Relaxed structures from a DFT study of interstitial N at the 1/2⟨110⟩ edge dislocation in Rh (Fm-3m)

They can include metastable forms and reference structures, such as a clean host or a free molecule. Learned potentials proposed many of the starting structures, and made any amorphous part.

The defect in the perfect supercell (NRh288), relaxed in PBEsol with the first 44 atoms held:
289
Lattice="21.3903 0 0 10.6951 19.6482 0 0 0 9.2623" pbc="T T T"
Rh 5.348 0 0
Rh 8.021 0 0
Rh 16.043 6.549 0
Rh 18.717 6.549 0
Rh 4.011 2.183 0.772
Rh 6.685 2.183 0.772
Rh 9.358 2.183 0.772
Rh 17.38 8.733 0.772
Rh 17.38 15.282 0.772
Rh 6.685 0 2.316
Rh 14.706 6.549 2.316
Rh 17.38 6.549 2.316
Rh 20.053 6.549 2.316
Rh 17.38 13.099 2.316
Rh 5.348 2.183 3.087
Rh 8.021 2.183 3.087
Rh 16.043 8.733 3.087
Rh 18.717 8.733 3.087
Rh 12.032 4.366 3.859
Rh 22.727 4.366 3.859
Rh 17.38 10.916 3.859
Rh 17.38 17.465 3.859
Rh 5.348 0 4.631
Rh 8.021 0 4.631
Rh 16.043 6.549 4.631
Rh 18.717 6.549 4.631
Rh 4.011 2.183 5.403
Rh 6.685 2.183 5.403
Rh 9.358 2.183 5.403
Rh 17.38 8.733 5.403
Rh 17.38 15.282 5.403
Rh 6.685 0 6.947
Rh 14.706 6.549 6.947
Rh 17.38 6.549 6.947
Rh 20.053 6.549 6.947
Rh 17.38 13.099 6.947
Rh 5.348 2.183 7.719
Rh 8.021 2.183 7.719
Rh 16.043 8.733 7.719
Rh 18.717 8.733 7.719
Rh 12.032 4.366 8.49
Rh 22.727 4.366 8.49
Rh 17.38 10.916 8.49
Rh 17.38 17.465 8.49
Rh 2.676 0.002 0
Rh 10.693 0.003 0
Rh 16.038 0.015 0.001
Rh 18.722 0.015 0.001
Rh 5.347 6.543 0.002
Rh 8.023 6.543 0.002
Rh 10.697 6.546 0.001
Rh 13.37 6.549 0
Rh 21.39 6.549 0
Rh 24.063 6.547 0.001
Rh 8.092 13.04 0.038
Rh 26.668 13.042 0.04
Rh 13.378 13.096 0
Rh 16.046 13.099 0
Rh 18.714 13.098 0
Rh 21.382 13.097 0.001
Rh 1.339 2.186 0.772
Rh 12.03 2.186 0.772
Rh 14.704 2.189 0.77
Rh 17.38 2.191 0.769
Rh 20.056 2.188 0.771
Rh 6.685 8.717 0.778
Rh 9.364 8.723 0.774
Rh 12.036 8.73 0.773
Rh 14.708 8.731 0.772
Rh 20.053 8.732 0.772
Rh 22.725 8.73 0.773
Rh 25.397 8.724 0.774
Rh 9.407 15.299 0.795
Rh 12.05 15.284 0.772
Rh 14.711 15.282 0.773
Rh 20.048 15.283 0.772
Rh 22.71 15.284 0.772
Rh 25.352 15.302 0.796
Rh 28.073 15.341 0.846
Rh 2.674 4.366 1.545
Rh 5.348 4.364 1.546
Rh 8.021 4.364 1.546
Rh 10.695 4.366 1.545
Rh 13.368 4.368 1.543
Rh 16.042 4.369 1.542
Rh 18.717 4.369 1.542
Rh 21.391 4.368 1.543
Rh 10.701 10.911 1.545
Rh 13.373 10.914 1.544
Rh 16.045 10.915 1.543
Rh 18.716 10.915 1.544
Rh 21.388 10.914 1.544
Rh 24.059 10.912 1.544
Rh 10.707 17.475 1.547
Rh 13.375 17.468 1.545
Rh 16.044 17.466 1.544
Rh 18.715 17.466 1.544
Rh 21.385 17.468 1.545
Rh 24.053 17.476 1.546
Rh 26.728 17.483 1.543
Rh 29.423 17.483 1.543
Rh 8.022 10.898 1.553
Rh 26.739 10.899 1.552
Rh 1.341 0.004 2.316
Rh 4.012 0.001 2.316
Rh 9.357 0.001 2.316
Rh 12.029 0.005 2.316
Rh 14.703 0.008 2.316
Rh 17.38 0.012 2.316
Rh 20.057 0.008 2.317
Rh 4.01 6.546 2.317
Rh 6.685 6.544 2.319
Rh 9.36 6.546 2.318
Rh 12.034 6.548 2.316
Rh 22.727 6.549 2.316
Rh 9.37 13.097 2.327
Rh 12.043 13.097 2.317
Rh 14.71 13.098 2.316
Rh 20.05 13.098 2.315
Rh 22.717 13.097 2.317
Rh 25.39 13.098 2.326
Rh 28.077 13.078 2.361
Rh 2.676 2.185 3.088
Rh 10.694 2.184 3.088
Rh 13.367 2.188 3.087
Rh 16.042 2.189 3.084
Rh 18.718 2.189 3.085
Rh 21.393 2.188 3.087
Rh 5.345 8.725 3.09
Rh 8.024 8.725 3.09
Rh 10.699 8.728 3.089
Rh 13.371 8.73 3.088
Rh 21.389 8.731 3.088
Rh 24.061 8.729 3.088
Rh 10.709 15.285 3.093
Rh 13.376 15.283 3.088
Rh 16.044 15.282 3.087
Rh 18.715 15.282 3.087
Rh 21.384 15.283 3.088
Rh 24.05 15.287 3.093
Rh 26.723 15.284 3.09
Rh 29.427 15.282 3.089
Rh 4.011 4.365 3.861
Rh 6.684 4.363 3.862
Rh 9.358 4.365 3.861
Rh 14.706 4.367 3.858
Rh 17.38 4.369 3.857
Rh 20.054 4.367 3.858
Rh 6.685 10.903 3.867
Rh 9.367 10.905 3.86
Rh 12.039 10.912 3.858
Rh 14.71 10.914 3.859
Rh 20.051 10.915 3.858
Rh 22.722 10.912 3.858
Rh 25.394 10.907 3.86
Rh 12.038 17.469 3.861
Rh 14.709 17.466 3.86
Rh 20.05 17.466 3.86
Rh 22.721 17.469 3.86
Rh 25.393 17.475 3.859
Rh 28.076 17.478 3.852
Rh 30.756 17.474 3.858
Rh 0.004 0.004 4.63
Rh 2.676 0.001 4.631
Rh 10.693 0.002 4.631
Rh 13.366 0.005 4.63
Rh 16.04 0.007 4.629
Rh 18.719 0.007 4.628
Rh 5.346 6.543 4.634
Rh 8.022 6.543 4.634
Rh 10.698 6.545 4.632
Rh 13.371 6.548 4.631
Rh 21.389 6.548 4.631
Rh 24.062 6.545 4.631
Rh 8.037 13.097 4.63
Rh 10.71 13.094 4.626
Rh 13.376 13.097 4.631
Rh 16.045 13.099 4.631
Rh 18.716 13.099 4.631
Rh 21.384 13.098 4.631
Rh 24.051 13.096 4.625
Rh 26.724 13.098 4.63
Rh 1.338 2.184 5.402
Rh 12.031 2.184 5.403
Rh 14.705 2.187 5.401
Rh 17.38 2.188 5.4
Rh 20.054 2.187 5.401
Rh 6.685 8.72 5.403
Rh 9.362 8.724 5.403
Rh 12.036 8.727 5.402
Rh 14.708 8.731 5.403
Rh 20.052 8.731 5.403
Rh 22.724 8.728 5.402
Rh 25.398 8.724 5.402
Rh 9.37 15.283 5.393
Rh 12.043 15.283 5.402
Rh 14.71 15.282 5.403
Rh 20.05 15.283 5.403
Rh 22.717 15.284 5.402
Rh 25.39 15.284 5.392
Rh 28.074 15.303 5.357
Rh 2.673 4.364 6.175
Rh 5.347 4.363 6.177
Rh 8.022 4.363 6.177
Rh 10.696 4.364 6.175
Rh 13.369 4.366 6.173
Rh 16.043 4.368 6.172
Rh 18.717 4.368 6.173
Rh 21.39 4.366 6.173
Rh 8.032 10.898 6.175
Rh 10.707 10.904 6.172
Rh 13.375 10.913 6.174
Rh 16.045 10.915 6.175
Rh 18.716 10.915 6.174
Rh 21.385 10.913 6.173
Rh 24.054 10.906 6.172
Rh 26.728 10.898 6.176
Rh 10.7 17.468 6.174
Rh 13.372 17.467 6.175
Rh 16.044 17.465 6.175
Rh 18.715 17.466 6.175
Rh 21.387 17.467 6.174
Rh 24.058 17.47 6.174
Rh 26.738 17.482 6.165
Rh 29.411 17.482 6.167
Rh 1.34 0.002 6.946
Rh 4.012 0.001 6.947
Rh 9.357 0.001 6.947
Rh 12.029 0.003 6.945
Rh 14.701 0.009 6.944
Rh 17.38 0.015 6.941
Rh 20.058 0.009 6.944
Rh 4.008 6.544 6.947
Rh 6.685 6.541 6.949
Rh 9.361 6.543 6.948
Rh 12.035 6.546 6.947
Rh 22.725 6.546 6.946
Rh 28.077 13.04 6.873
Rh 9.409 13.078 6.924
Rh 12.05 13.096 6.946
Rh 14.712 13.098 6.946
Rh 20.049 13.098 6.946
Rh 22.711 13.096 6.947
Rh 25.353 13.082 6.924
Rh 2.674 2.183 7.718
Rh 10.694 2.183 7.718
Rh 13.367 2.186 7.718
Rh 16.042 2.189 7.716
Rh 18.717 2.189 7.716
Rh 21.392 2.185 7.718
Rh 5.343 8.717 7.717
Rh 8.027 8.717 7.718
Rh 10.701 8.725 7.72
Rh 13.372 8.73 7.718
Rh 21.389 8.73 7.718
Rh 24.06 8.726 7.72
Rh 10.716 15.281 7.72
Rh 13.378 15.284 7.718
Rh 16.046 15.283 7.719
Rh 18.714 15.282 7.718
Rh 21.382 15.284 7.718
Rh 24.043 15.283 7.72
Rh 26.668 15.34 7.681
Rh 29.483 15.339 7.679
Rh 4.01 4.364 8.492
Rh 6.685 4.362 8.493
Rh 9.359 4.364 8.492
Rh 14.705 4.368 8.489
Rh 17.38 4.37 8.488
Rh 20.054 4.368 8.489
Rh 6.685 10.857 8.492
Rh 9.37 10.899 8.486
Rh 12.042 10.91 8.491
Rh 14.71 10.915 8.49
Rh 20.051 10.914 8.49
Rh 22.719 10.911 8.49
Rh 25.392 10.9 8.485
N 28.076 14.19 8.491
Rh 12.041 17.469 8.49
Rh 14.709 17.466 8.491
Rh 20.05 17.466 8.49
Rh 22.718 17.471 8.49
Rh 25.39 17.481 8.494
Rh 28.075 17.524 8.489
Rh 30.758 17.481 8.496
Rh 0.005 0.006 9.261
Rh 13.364 0.007 9.261
Rh 10.717 13.098 9.26
Rh 24.044 13.1 9.26

The defect in the perfect supercell (NRh288), relaxed in PBEsol with the first 48 atoms held:
289
Lattice="21.3903 0 0 10.6951 19.6482 0 0 0 9.2623" pbc="T T T"
Rh 5.348 0 0
Rh 8.021 0 0
Rh 16.043 6.549 0
Rh 18.717 6.549 0
Rh 1.337 2.183 0.772
Rh 4.011 2.183 0.772
Rh 9.358 2.183 0.772
Rh 12.032 2.183 0.772
Rh 17.38 8.733 0.772
Rh 17.38 15.282 0.772
Rh 16.043 4.366 1.544
Rh 18.717 4.366 1.544
Rh 4.011 0 2.316
Rh 6.685 0 2.316
Rh 9.358 0 2.316
Rh 17.38 6.549 2.316
Rh 17.38 13.099 2.316
Rh 2.674 2.183 3.087
Rh 10.695 2.183 3.087
Rh 14.706 4.366 3.859
Rh 17.38 4.366 3.859
Rh 20.053 4.366 3.859
Rh 17.38 10.916 3.859
Rh 17.38 17.465 3.859
Rh 5.348 0 4.631
Rh 8.021 0 4.631
Rh 16.043 6.549 4.631
Rh 18.717 6.549 4.631
Rh 1.337 2.183 5.403
Rh 4.011 2.183 5.403
Rh 9.358 2.183 5.403
Rh 12.032 2.183 5.403
Rh 17.38 8.733 5.403
Rh 17.38 15.282 5.403
Rh 16.043 4.366 6.175
Rh 18.717 4.366 6.175
Rh 4.011 0 6.947
Rh 6.685 0 6.947
Rh 9.358 0 6.947
Rh 17.38 6.549 6.947
Rh 17.38 13.099 6.947
Rh 2.674 2.183 7.719
Rh 10.695 2.183 7.719
Rh 14.706 4.366 8.49
Rh 17.38 4.366 8.49
Rh 20.053 4.366 8.49
Rh 17.38 10.916 8.49
Rh 17.38 17.465 8.49
Rh 2.676 0.001 0
Rh 10.694 0.001 0
Rh 5.344 6.53 0.004
Rh 8.026 6.53 0.004
Rh 10.7 6.543 0.002
Rh 13.372 6.547 0
Rh 21.389 6.548 0
Rh 24.061 6.543 0.002
Rh 13.395 13.1 0.002
Rh 16.05 13.099 0.001
Rh 18.711 13.099 0
Rh 21.366 13.1 0.002
Rh 8.201 13.17 0.09
Rh 26.561 13.172 0.092
Rh 6.685 2.179 0.774
Rh 14.705 2.186 0.769
Rh 17.38 2.187 0.768
Rh 20.055 2.186 0.77
Rh 6.685 8.682 0.801
Rh 9.362 8.724 0.773
Rh 12.038 8.728 0.772
Rh 14.709 8.731 0.772
Rh 20.051 8.731 0.772
Rh 22.723 8.729 0.772
Rh 25.399 8.725 0.772
Rh 9.392 15.325 0.782
Rh 12.049 15.289 0.775
Rh 14.713 15.284 0.774
Rh 20.047 15.284 0.773
Rh 22.71 15.29 0.774
Rh 25.367 15.325 0.781
Rh 28.076 15.311 0.769
Rh 2.673 4.364 1.545
Rh 5.348 4.359 1.548
Rh 8.023 4.359 1.548
Rh 10.697 4.364 1.545
Rh 13.37 4.366 1.543
Rh 21.39 4.366 1.544
Rh 10.706 10.912 1.544
Rh 13.377 10.913 1.545
Rh 16.046 10.915 1.544
Rh 18.715 10.915 1.544
Rh 21.384 10.913 1.544
Rh 24.057 10.914 1.543
Rh 10.709 17.483 1.548
Rh 13.375 17.469 1.545
Rh 16.045 17.466 1.544
Rh 18.715 17.466 1.544
Rh 21.385 17.469 1.545
Rh 24.051 17.483 1.547
Rh 26.733 17.48 1.539
Rh 29.418 17.48 1.54
Rh 8.031 10.899 1.564
Rh 26.73 10.899 1.563
Rh 1.342 0.007 2.317
Rh 12.028 0.007 2.316
Rh 14.705 0.007 2.313
Rh 17.38 0.011 2.308
Rh 20.056 0.006 2.313
Rh 4.009 6.543 2.317
Rh 6.686 6.528 2.328
Rh 9.363 6.542 2.318
Rh 12.036 6.547 2.316
Rh 14.708 6.548 2.316
Rh 20.053 6.548 2.315
Rh 22.726 6.547 2.316
Rh 9.401 13.101 2.339
Rh 12.053 13.1 2.322
Rh 14.714 13.099 2.317
Rh 20.046 13.099 2.317
Rh 22.708 13.1 2.32
Rh 25.359 13.103 2.339
Rh 28.075 13.098 2.325
Rh 5.347 2.179 3.089
Rh 8.022 2.179 3.089
Rh 13.369 2.185 3.086
Rh 16.042 2.187 3.084
Rh 18.717 2.187 3.084
Rh 21.391 2.185 3.087
Rh 5.346 8.72 3.094
Rh 8.025 8.72 3.093
Rh 10.701 8.727 3.088
Rh 13.373 8.73 3.087
Rh 16.045 8.732 3.087
Rh 18.716 8.732 3.087
Rh 21.389 8.73 3.087
Rh 24.061 8.728 3.088
Rh 10.71 15.291 3.093
Rh 13.378 15.285 3.091
Rh 16.045 15.283 3.089
Rh 18.715 15.283 3.088
Rh 21.382 15.285 3.09
Rh 24.049 15.293 3.092
Rh 26.732 15.292 3.073
Rh 29.419 15.291 3.075
Rh 28.076 17.484 3.843
Rh 4.009 4.362 3.861
Rh 6.684 4.356 3.866
Rh 9.36 4.362 3.861
Rh 12.034 4.365 3.858
Rh 22.726 4.364 3.859
Rh 6.686 10.912 3.863
Rh 9.373 10.911 3.86
Rh 12.043 10.911 3.86
Rh 14.711 10.915 3.859
Rh 20.05 10.915 3.859
Rh 22.719 10.912 3.859
Rh 25.39 10.912 3.859
Rh 12.038 17.47 3.861
Rh 14.709 17.467 3.86
Rh 20.051 17.467 3.86
Rh 22.722 17.47 3.861
Rh 25.397 17.471 3.856
Rh 30.754 17.471 3.857
Rh 0.002 0.003 4.63
Rh 2.676 0.002 4.632
Rh 10.693 0.002 4.632
Rh 13.367 0.003 4.629
Rh 16.042 0.006 4.627
Rh 18.718 0.006 4.627
Rh 5.347 6.54 4.633
Rh 8.024 6.54 4.634
Rh 10.7 6.544 4.631
Rh 13.372 6.547 4.63
Rh 21.388 6.547 4.63
Rh 24.061 6.544 4.63
Rh 8.051 13.1 4.594
Rh 10.717 13.099 4.638
Rh 13.379 13.099 4.633
Rh 16.046 13.098 4.632
Rh 18.715 13.098 4.632
Rh 21.383 13.099 4.633
Rh 24.045 13.1 4.636
Rh 26.71 13.101 4.592
Rh 6.684 2.178 5.405
Rh 14.706 2.184 5.399
Rh 17.38 2.187 5.4
Rh 20.053 2.185 5.4
Rh 6.686 8.723 5.407
Rh 9.368 8.72 5.401
Rh 12.04 8.728 5.402
Rh 14.709 8.731 5.402
Rh 20.052 8.731 5.402
Rh 22.722 8.729 5.401
Rh 25.394 8.721 5.401
Rh 9.363 15.287 5.399
Rh 12.04 15.284 5.405
Rh 14.71 15.283 5.404
Rh 20.05 15.283 5.404
Rh 22.72 15.285 5.404
Rh 25.396 15.288 5.399
Rh 28.074 15.325 5.368
Rh 2.669 4.359 6.174
Rh 5.346 4.357 6.177
Rh 8.023 4.357 6.177
Rh 10.7 4.359 6.174
Rh 13.371 4.365 6.174
Rh 21.389 4.365 6.174
Rh 8.041 10.9 6.16
Rh 10.707 10.909 6.174
Rh 13.377 10.913 6.173
Rh 16.046 10.914 6.175
Rh 18.715 10.914 6.174
Rh 21.384 10.913 6.173
Rh 24.055 10.911 6.173
Rh 26.722 10.9 6.162
Rh 10.699 17.469 6.173
Rh 13.372 17.467 6.175
Rh 16.044 17.466 6.175
Rh 18.716 17.466 6.176
Rh 21.388 17.467 6.175
Rh 24.06 17.47 6.172
Rh 26.737 17.478 6.165
Rh 29.413 17.477 6.166
Rh 28.077 13.173 6.748
Rh 1.338 0.002 6.945
Rh 12.03 0.002 6.945
Rh 14.704 0.004 6.942
Rh 17.38 0.007 6.942
Rh 20.055 0.004 6.943
Rh 4.001 6.528 6.944
Rh 6.685 6.529 6.946
Rh 9.37 6.528 6.944
Rh 12.038 6.545 6.947
Rh 14.709 6.548 6.946
Rh 20.052 6.548 6.946
Rh 22.724 6.546 6.946
Rh 9.39 13.097 6.933
Rh 14.714 13.099 6.948
Rh 20.047 13.098 6.946
Rh 22.71 13.099 6.949
Rh 25.372 13.098 6.932
Rh 12.052 13.098 6.95
Rh 5.347 2.179 7.72
Rh 8.022 2.179 7.72
Rh 13.369 2.184 7.717
Rh 16.042 2.186 7.715
Rh 18.717 2.186 7.715
Rh 21.391 2.184 7.717
Rh 5.324 8.681 7.707
Rh 8.047 8.681 7.708
Rh 10.706 8.72 7.717
Rh 13.374 8.729 7.718
Rh 16.045 8.731 7.718
Rh 18.715 8.731 7.718
Rh 21.387 8.73 7.717
Rh 24.057 8.722 7.717
Rh 10.703 15.285 7.718
Rh 13.377 15.285 7.72
Rh 16.046 15.283 7.72
Rh 18.714 15.283 7.719
Rh 21.383 15.285 7.719
Rh 24.056 15.286 7.716
Rh 26.73 15.313 7.71
Rh 29.421 15.312 7.711
Rh 4.009 4.359 8.492
Rh 6.685 4.356 8.493
Rh 9.361 4.359 8.492
Rh 12.034 4.364 8.49
Rh 22.726 4.365 8.491
Rh 6.686 10.696 8.491
Rh 9.388 10.899 8.485
Rh 12.049 10.912 8.49
Rh 14.712 10.913 8.49
Rh 20.049 10.913 8.49
Rh 22.714 10.912 8.489
Rh 25.376 10.901 8.485
N 28.074 12.547 8.491
Rh 12.038 17.468 8.489
Rh 14.709 17.467 8.491
Rh 20.051 17.467 8.491
Rh 22.722 17.469 8.489
Rh 25.395 17.477 8.488
Rh 28.076 17.477 8.485
Rh 30.757 17.478 8.489
Rh 0.003 0.005 9.26
Rh 13.367 0.005 9.26
Rh 16.042 0.008 9.257
Rh 18.718 0.008 9.258
Rh 10.755 13.099 9.261
Rh 24.006 13.102 9.261
